Relaxed surfaces of Hf4SiPtAu2 (Amm2)

Miller indices refer to the conventional cell with roughly a = 8.4 Å, b = 3.5 Å, c = 10.2 Å. A slab's termination, or an adsorbate's site, needn't be the most stable one. Unless it was free, the lattice is the bulk crystal's, which may come from another functional.

A (001) slab (6 Au, 12 Hf, 3 Pt and 3 Si atoms), relaxed in r2SCAN with the first 8 atoms held:
24
Lattice="3.53 0 0 0 8.3477 0 0 0 28.8177" pbc="T T F"
Au 1.765 2.062 12.659
Au 1.765 6.286 12.659
Hf 0 4.174 13.301
Hf 0 0 13.433
Hf 1.765 2.039 15.465
Hf 1.765 6.308 15.465
Pt 0 4.174 15.975
Si 0 0 16.158
Au 0 2.134 7.525
Au 0 6.214 7.525
Hf 1.765 4.174 8.274
Hf 1.765 0 8.406
Hf 0 1.921 10.278
Hf 0 6.426 10.278
Pt 1.765 4.174 10.831
Si 1.765 0 11.1
Au 0 2.084 17.875
Au 0 6.264 17.875
Hf 1.765 0 18.478
Hf 1.765 4.174 18.46
Hf 0 1.967 20.654
Hf 0 6.381 20.654
Pt 1.765 4.174 20.986
Si 1.765 0 21.202

A (211) slab (10 Au, 20 Hf, 5 Pt and 5 Si atoms), relaxed in r2SCAN with the first 12 atoms held:
40
Lattice="5.453 0 0 2.2852 10.6914 0 0 0 26.3312" pbc="T T F"
Pt 2.806 0.328 10.961
Si 4.122 5.637 11.008
Au 4.55 1.604 12.747
Au 5.693 6.911 12.716
Hf 5.854 4.101 12.927
Hf 6.871 9.474 12.893
Hf 2.894 6.326 13.411
Hf 1.752 1.055 13.47
Si 2.979 3.55 13.616
Pt 3.948 8.933 13.569
Au 4.55 4.824 15.323
Au 5.693 10.209 15.355
Au 1.273 5.707 7.514
Au 0.216 0.364 7.608
Hf 1.363 2.939 7.792
Hf 2.652 8.201 7.815
Si 5.278 7.824 8.121
Hf 5.145 10.588 8.33
Pt 3.908 2.465 8.378
Hf 3.96 5.323 8.373
Au 5.696 3.741 10.133
Au 6.834 9.032 10.093
Hf 0.271 0.907 10.306
Hf 1.558 6.229 10.273
Hf 4.062 8.327 10.733
Hf 2.888 3.16 10.84
Hf 5.668 7.424 15.526
Hf 4.716 2.019 15.599
Hf 1.748 4.191 16.02
Hf 2.862 9.661 16.057
Si 1.853 1.418 16.17
Pt 2.806 6.854 16.184
Hf 4.569 5.271 18.05
Au 3.503 2.68 18.085
Au 4.541 8.086 18.117
Hf 5.786 10.562 18.124
Hf 0.751 2.032 18.453
Hf 1.771 7.532 18.5
Pt 1.689 4.767 18.582
Si 2.93 10.026 18.865

A (210) slab (16 Au, 32 Hf, 8 Pt and 8 Si atoms), relaxed in r2SCAN:
64
Lattice="10.3188 0 0 0 10.9329 0 0 0 24.495" pbc="T T F"
Si 0.774 1.139 7.492
Au 4.337 3.908 7.472
Au 4.255 9.359 7.595
Pt 1.041 6.675 7.742
Hf 3.455 1.166 7.764
Hf 1.45 3.749 7.826
Hf 1.473 9.398 7.829
Hf 3.67 6.568 7.884
Si 6.045 2.18 8.566
Au 9.333 4.989 8.631
Au 9.37 10.498 8.677
Hf 8.824 2.263 8.88
Pt 6.149 7.712 8.909
Hf 6.576 4.936 8.998
Hf 8.868 7.727 8.955
Hf 6.593 10.448 8.958
Hf 3.531 3.583 10.109
Hf 1.506 0.926 10.173
Hf 1.449 6.202 10.308
Hf 3.682 9.105 10.252
Au 4.314 0.922 10.409
Si 0.784 3.531 10.357
Pt 1.007 9.088 10.4
Au 4.232 6.335 10.546
Hf 6.75 2.009 11.371
Hf 8.675 4.74 11.352
Hf 8.854 10.191 11.413
Hf 6.753 7.363 11.521
Si 5.93 4.612 11.562
Pt 6.167 10.138 11.611
Au 9.506 1.987 11.679
Au 9.497 7.441 11.734
Au 4.338 2.817 12.761
Au 4.346 8.271 12.816
Pt 1.008 0.12 12.884
Si 0.771 5.646 12.933
Hf 1.593 2.895 12.974
Hf 3.695 0.067 13.081
Hf 3.515 5.518 13.143
Hf 1.59 8.249 13.124
Au 9.391 3.923 13.949
Pt 6.166 1.17 14.095
Si 5.944 6.727 14.138
Au 9.474 9.336 14.086
Hf 8.842 1.153 14.243
Hf 6.609 4.056 14.187
Hf 6.665 9.332 14.322
Hf 8.691 6.674 14.386
Hf 3.708 2.531 15.54
Hf 1.416 5.322 15.497
Hf 1.434 10.743 15.537
Pt 0.99 2.546 15.586
Hf 3.665 7.994 15.615
Au 4.21 10.693 15.818
Au 4.173 5.269 15.864
Si 0.886 8.077 15.929
Hf 8.83 3.69 16.61
Hf 6.633 0.86 16.666
Hf 6.61 6.508 16.668
Hf 8.615 9.092 16.731
Pt 6.201 3.583 16.753
Au 9.414 0.899 16.9
Au 9.497 6.35 17.023
Si 5.934 9.119 17.003

A (111) slab (8 Au, 16 Hf, 4 Pt and 4 Si atoms), relaxed in r2SCAN with the first 12 atoms held:
32
Lattice="5.453 0 0 1.1426 8.9911 0 0 0 27.2967" pbc="T T F"
Pt 2.806 2.133 11.405
Hf 2.894 8.583 12.009
Hf 5.854 6.314 12.191
Au 4.55 3.872 12.743
Si 2.979 5.986 13.01
Hf 1.752 3.555 13.595
Hf 4.586 1.214 13.702
Au 4.55 7.701 14.275
Pt 1.663 0.892 14.506
Hf 1.752 7.342 15.11
Hf 4.711 5.073 15.292
Au 3.408 2.631 15.844
Hf 1.396 3.554 7.809
Au 0.224 1.083 8.127
Pt 3.927 3.286 8.44
Hf 2.867 0.897 9.033
Hf 1.561 7.576 9.234
Au 5.669 5.204 9.531
Si 4.172 7.242 9.715
Hf 2.901 4.864 10.494
Hf 5.723 2.459 10.582
Au 5.675 8.928 11.229
Si 1.856 4.724 16.036
Hf 0.564 2.379 16.623
Hf 3.411 0.009 16.842
Au 3.478 6.521 17.41
Pt 1.681 8.671 17.59
Hf 6.185 6.066 17.995
Hf 3.541 3.879 18.324
Au 2.334 1.519 18.971
Si 0.682 3.659 19.225
Hf 5.034 1.268 19.433
